Relaxed structures from a DFT study of the ligand transfer F* + SiCl4 → Cl* + SiFCl3, which hands Cl to a top Y atom (originally bonded to 8 F) on YF3(010)

They can include metastable forms and reference structures, such as a clean host or a free molecule. Learned potentials proposed many of the starting structures, and made any amorphous part.

A slab (Cl4F108SiY36), relaxed in r2SCAN+rVV10 with the first 36 atoms held:
149
Lattice="13.0249 0 0 4.3416 12.7437 0 0 0 27.5" pbc="T T F"
F 1.567 1.014 6
F 5.909 1.014 6
F 10.25 1.014 6
F 4.946 4.2 6
F 9.287 4.2 6
F 13.629 4.2 6
F 5.909 7.386 6
F 10.25 7.386 6
F 14.592 7.386 6
F 4.946 10.572 6
F 9.287 10.572 6
F 13.629 10.572 6
F 3.89 0.137 7.216
F 8.231 0.137 7.216
F 12.573 0.137 7.216
F 2.623 3.323 7.216
F 6.965 3.323 7.216
F 11.306 3.323 7.216
F 3.889 6.509 7.216
F 8.231 6.509 7.216
F 12.573 6.509 7.216
F 6.965 9.695 7.216
F 11.306 9.695 7.216
F 15.648 9.695 7.216
Y 4.694 2.387 7.258
Y 9.035 2.386 7.258
Y 13.377 2.387 7.258
Y 6.161 5.572 7.258
Y 10.502 5.572 7.258
Y 14.844 5.572 7.258
Y 4.694 8.758 7.258
Y 9.035 8.758 7.258
Y 13.377 8.758 7.258
Y 6.161 11.944 7.258
Y 10.502 11.944 7.258
Y 14.844 11.944 7.258
F 1.619 1.058 8.571
F 5.962 1.058 8.571
F 10.303 1.057 8.571
F 4.893 4.244 8.571
F 9.235 4.244 8.572
F 13.576 4.244 8.572
F 5.96 7.428 8.571
F 10.303 7.429 8.573
F 14.644 7.429 8.572
F 4.893 10.615 8.571
F 9.235 10.615 8.57
F 13.577 10.614 8.573
F 3.821 2.142 9.389
F 8.163 2.142 9.391
F 12.505 2.142 9.392
F 2.693 5.329 9.391
F 7.033 5.326 9.392
F 11.375 5.327 9.394
F 3.82 8.513 9.392
F 8.16 8.513 9.387
F 12.504 8.512 9.396
F 7.032 11.7 9.388
F 11.376 11.697 9.392
F 15.718 11.7 9.39
Y 2.462 0.833 10.683
Y 6.805 0.831 10.683
Y 11.145 0.833 10.683
F 1.795 3.047 10.687
F 6.137 3.046 10.684
F 10.479 3.047 10.684
Y 4.052 4.019 10.684
Y 8.395 4.019 10.687
Y 12.734 4.02 10.687
F 4.719 6.233 10.687
F 9.059 6.232 10.683
F 13.402 6.232 10.688
Y 2.458 7.207 10.688
Y 6.801 7.203 10.683
Y 11.145 7.202 10.692
F 6.135 9.418 10.684
F 10.476 9.416 10.688
F 14.821 9.419 10.686
Y 4.051 10.391 10.684
Y 8.391 10.392 10.678
Y 12.735 10.385 10.692
F 4.717 12.606 10.685
F 9.059 12.604 10.681
F 13.403 12.602 10.688
F 3.826 2.138 11.974
F 8.163 2.141 11.977
F 12.502 2.144 11.982
F 2.692 5.329 11.977
F 7.038 5.328 11.982
F 11.379 5.325 11.989
F 3.82 8.513 11.981
F 8.162 8.515 11.97
F 12.502 8.509 11.989
F 7.03 11.698 11.974
F 11.377 11.698 11.978
F 15.715 11.7 11.977
F 1.621 1.056 12.796
F 5.963 1.053 12.795
F 10.307 1.063 12.799
F 4.893 4.246 12.796
F 9.244 4.24 12.803
F 13.576 4.243 12.803
F 5.966 7.433 12.8
F 10.297 7.419 12.801
F 14.644 7.433 12.806
F 4.887 10.617 12.8
F 9.228 10.624 12.791
F 13.579 10.605 12.807
F 8.231 0.137 14.147
Y 4.7 2.386 14.108
Y 9.027 2.382 14.11
Y 13.382 2.382 14.108
F 2.635 3.316 14.137
F 6.954 3.315 14.142
Y 6.162 5.574 14.113
Y 10.508 5.566 14.136
Y 14.856 5.568 14.108
F 3.901 6.503 14.147
Y 4.69 8.759 14.113
Y 9.022 8.766 14.091
Y 13.369 8.751 14.141
F 6.958 9.698 14.146
F 11.305 9.71 14.137
Y 6.162 11.944 14.11
Y 10.503 11.942 14.11
Y 14.846 11.946 14.107
F 3.891 0.137 14.152
F 12.575 0.138 14.153
F 11.314 3.331 14.184
F 8.228 6.509 14.163
F 12.577 6.511 14.16
F 15.646 9.691 14.167
F 10.238 7.42 15.347
F 1.57 1.012 15.37
F 5.912 1.011 15.371
F 10.246 1.014 15.369
F 4.948 4.2 15.371
F 9.249 4.192 15.364
F 13.668 4.178 15.373
F 5.907 7.39 15.375
F 14.618 7.37 15.373
F 4.948 10.573 15.372
F 9.284 10.567 15.367
F 13.637 10.594 15.376
Cl 11.655 5.461 17.21
Cl 12.214 8.761 17.289
Si 11.235 7.209 18.166
Cl 9.249 7.553 18.251
Cl 11.942 7.034 20.052

A slab (Cl4F108SiY36), relaxed in r2SCAN+rVV10 with the first 36 atoms held:
149
Lattice="13.0249 0 0 4.3416 12.7437 0 0 0 27.5" pbc="T T F"
F 1.567 1.014 6
F 5.909 1.014 6
F 10.25 1.014 6
F 4.946 4.2 6
F 9.287 4.2 6
F 13.629 4.2 6
F 5.909 7.386 6
F 10.25 7.386 6
F 14.592 7.386 6
F 4.946 10.572 6
F 9.287 10.572 6
F 13.629 10.572 6
F 3.89 0.137 7.216
F 8.231 0.137 7.216
F 12.573 0.137 7.216
F 2.623 3.323 7.216
F 6.965 3.323 7.216
F 11.306 3.323 7.216
F 3.889 6.509 7.216
F 8.231 6.509 7.216
F 12.573 6.509 7.216
F 6.965 9.695 7.216
F 11.306 9.695 7.216
F 15.648 9.695 7.216
Y 4.694 2.387 7.258
Y 9.035 2.386 7.258
Y 13.377 2.387 7.258
Y 6.161 5.572 7.258
Y 10.502 5.572 7.258
Y 14.844 5.572 7.258
Y 4.694 8.758 7.258
Y 9.035 8.758 7.258
Y 13.377 8.758 7.258
Y 6.161 11.944 7.258
Y 10.502 11.944 7.258
Y 14.844 11.944 7.258
F 1.62 1.058 8.571
F 5.96 1.057 8.571
F 10.304 1.058 8.571
F 4.894 4.243 8.572
F 9.234 4.244 8.571
F 13.576 4.243 8.572
F 5.961 7.428 8.572
F 10.303 7.429 8.572
F 14.645 7.429 8.572
F 4.894 10.615 8.572
F 9.233 10.616 8.571
F 13.577 10.614 8.572
F 3.821 2.143 9.392
F 8.16 2.141 9.388
F 12.507 2.141 9.394
F 2.693 5.328 9.392
F 7.034 5.327 9.392
F 11.375 5.327 9.394
F 3.821 8.514 9.392
F 8.16 8.513 9.389
F 12.504 8.513 9.392
F 7.031 11.701 9.391
F 11.375 11.698 9.389
F 15.719 11.699 9.39
Y 2.46 0.836 10.686
Y 6.801 0.83 10.681
Y 11.146 0.832 10.684
F 1.793 3.048 10.689
F 6.136 3.046 10.688
F 10.479 3.044 10.679
Y 4.053 4.021 10.688
Y 8.395 4.018 10.684
Y 12.734 4.02 10.689
F 4.719 6.234 10.686
F 9.06 6.233 10.684
F 13.403 6.232 10.686
Y 2.462 7.205 10.685
Y 6.803 7.202 10.687
Y 11.145 7.203 10.688
F 6.136 9.418 10.686
F 10.477 9.418 10.685
F 14.821 9.418 10.686
Y 4.052 10.391 10.686
Y 8.39 10.391 10.681
Y 12.735 10.388 10.686
F 4.718 12.607 10.687
F 9.058 12.604 10.681
F 13.404 12.602 10.682
F 3.823 2.144 11.979
F 8.165 2.132 11.97
F 12.496 2.148 11.988
F 2.691 5.33 11.98
F 7.038 5.325 11.983
F 11.381 5.328 11.988
F 3.824 8.513 11.981
F 8.163 8.515 11.974
F 12.506 8.512 11.98
F 7.031 11.703 11.979
F 11.377 11.697 11.975
F 15.718 11.698 11.979
F 1.615 1.063 12.802
F 5.959 1.051 12.794
F 10.305 1.054 12.797
F 9.248 4.234 12.787
F 13.576 4.243 12.808
F 4.889 4.255 12.804
F 5.965 7.425 12.804
F 10.307 7.428 12.798
F 14.647 7.43 12.802
F 4.891 10.618 12.801
F 9.231 10.622 12.792
F 13.58 10.611 12.8
F 8.23 0.127 14.146
Y 4.699 2.389 14.111
Y 9.018 2.37 14.095
Y 13.372 2.39 14.119
F 6.943 3.299 14.122
Y 6.176 5.569 14.122
Y 10.504 5.576 14.13
Y 14.854 5.573 14.114
F 8.238 6.522 14.141
Y 4.698 8.758 14.114
Y 9.031 8.764 14.101
Y 13.375 8.755 14.115
F 6.96 9.698 14.149
F 11.309 9.708 14.146
Y 6.16 11.949 14.113
Y 10.5 11.943 14.109
Y 14.847 11.939 14.112
F 3.887 0.142 14.157
F 12.57 0.14 14.158
F 2.632 3.324 14.155
F 11.296 3.329 14.193
F 3.897 6.511 14.165
F 12.575 6.508 14.163
F 15.651 9.691 14.157
F 9.184 4.206 15.311
F 1.562 1.018 15.375
F 5.914 1.012 15.37
F 10.239 1.008 15.367
F 4.962 4.199 15.38
F 13.654 4.199 15.381
F 5.919 7.389 15.378
F 10.249 7.423 15.357
F 14.592 7.384 15.375
F 4.947 10.575 15.372
F 9.282 10.574 15.366
F 13.633 10.569 15.374
Cl 11.324 5.097 17.242
Cl 8.096 6.011 17.563
Cl 9.008 2.843 18.076
Si 9.56 4.781 18.229
Cl 9.906 5.201 20.177

A slab (Cl4F108SiY36), relaxed in r2SCAN+rVV10 with the first 36 atoms held:
149
Lattice="13.0249 0 0 4.3416 12.7437 0 0 0 27.5" pbc="T T F"
F 1.567 1.014 6
F 5.909 1.014 6
F 10.25 1.014 6
F 4.946 4.2 6
F 9.287 4.2 6
F 13.629 4.2 6
F 5.909 7.386 6
F 10.25 7.386 6
F 14.592 7.386 6
F 4.946 10.572 6
F 9.287 10.572 6
F 13.629 10.572 6
F 3.89 0.137 7.216
F 8.231 0.137 7.216
F 12.573 0.137 7.216
F 2.623 3.323 7.216
F 6.965 3.323 7.216
F 11.306 3.323 7.216
F 3.889 6.509 7.216
F 8.231 6.509 7.216
F 12.573 6.509 7.216
F 6.965 9.695 7.216
F 11.306 9.695 7.216
F 15.648 9.695 7.216
Y 4.694 2.387 7.258
Y 9.035 2.386 7.258
Y 13.377 2.387 7.258
Y 6.161 5.572 7.258
Y 10.502 5.572 7.258
Y 14.844 5.572 7.258
Y 4.694 8.758 7.258
Y 9.035 8.758 7.258
Y 13.377 8.758 7.258
Y 6.161 11.944 7.258
Y 10.502 11.944 7.258
Y 14.844 11.944 7.258
F 1.623 1.059 8.569
F 5.96 1.056 8.568
F 10.304 1.057 8.569
F 4.894 4.247 8.571
F 9.233 4.246 8.57
F 13.575 4.246 8.57
F 5.961 7.428 8.572
F 10.3 7.429 8.578
F 14.64 7.43 8.574
F 4.896 10.611 8.572
F 9.232 10.614 8.571
F 13.577 10.61 8.574
F 3.824 2.147 9.389
F 8.16 2.14 9.381
F 12.509 2.141 9.388
F 2.692 5.335 9.393
F 7.035 5.329 9.398
F 11.374 5.333 9.399
F 3.82 8.511 9.392
F 8.158 8.511 9.392
F 12.498 8.51 9.402
F 7.03 11.7 9.386
F 11.374 11.692 9.386
F 15.722 11.698 9.384
Y 2.464 0.837 10.681
Y 6.801 0.827 10.672
Y 11.148 0.831 10.678
F 1.795 3.05 10.68
F 10.479 3.043 10.669
F 6.141 3.055 10.684
Y 4.052 4.028 10.686
Y 8.394 4.014 10.679
Y 12.737 4.018 10.681
F 4.726 6.234 10.692
F 9.064 6.233 10.696
F 13.394 6.234 10.696
Y 6.803 7.202 10.688
Y 11.137 7.205 10.71
Y 15.476 7.211 10.694
F 6.142 9.416 10.692
F 10.466 9.411 10.697
F 14.822 9.42 10.686
Y 4.053 10.388 10.683
Y 8.384 10.391 10.678
Y 12.734 10.381 10.695
F 4.717 12.607 10.681
F 9.052 12.605 10.677
F 13.402 12.596 10.68
F 8.163 2.124 11.954
F 12.501 2.146 11.979
F 3.823 2.155 11.972
F 2.685 5.337 11.977
F 7.065 5.338 12.002
F 11.374 5.312 11.987
F 3.83 8.508 11.978
F 8.176 8.503 11.984
F 12.489 8.509 11.997
F 7.02 11.702 11.97
F 11.363 11.695 11.965
F 15.717 11.694 11.967
F 1.625 1.065 12.791
F 5.956 1.061 12.776
F 10.307 1.054 12.784
F 9.253 4.208 12.781
F 13.575 4.242 12.798
F 4.893 4.272 12.795
F 5.986 7.43 12.814
F 14.638 7.451 12.811
F 4.884 10.615 12.799
F 9.2 10.626 12.79
F 13.575 10.601 12.805
F 10.308 7.4 12.881
F 8.221 0.126 14.123
F 12.587 0.141 14.144
F 3.887 0.156 14.137
Y 8.989 2.337 14.09
Y 4.699 2.401 14.1
Y 13.393 2.388 14.111
F 2.633 3.33 14.145
F 6.93 3.301 14.096
Y 10.538 5.478 14.118
Y 6.188 5.574 14.127
Y 14.846 5.583 14.111
F 3.897 6.51 14.149
F 12.587 6.486 14.139
Y 4.68 8.754 14.115
Y 8.99 8.793 14.111
F 6.953 9.705 14.135
F 11.269 9.72 14.105
Y 14.863 11.939 14.095
Y 6.158 11.951 14.107
Y 10.492 11.957 14.092
F 11.308 3.31 14.177
F 8.313 6.519 14.245
Y 13.349 8.762 14.167
F 15.649 9.692 14.164
F 5.922 1.029 15.35
F 9.171 4.143 15.303
F 9.272 10.615 15.347
F 1.575 1.016 15.367
F 10.236 1.001 15.351
F 4.967 4.212 15.37
F 13.648 4.188 15.367
F 5.909 7.389 15.369
F 14.61 7.382 15.373
F 10.465 7.47 15.416
F 4.95 10.572 15.365
F 13.65 10.623 15.361
Cl 11.172 5.494 17.034
Cl 8.557 8.086 17.099
Cl 12.076 8.854 17.067
Si 10.552 7.473 17.311
Cl 10.533 7.423 19.386
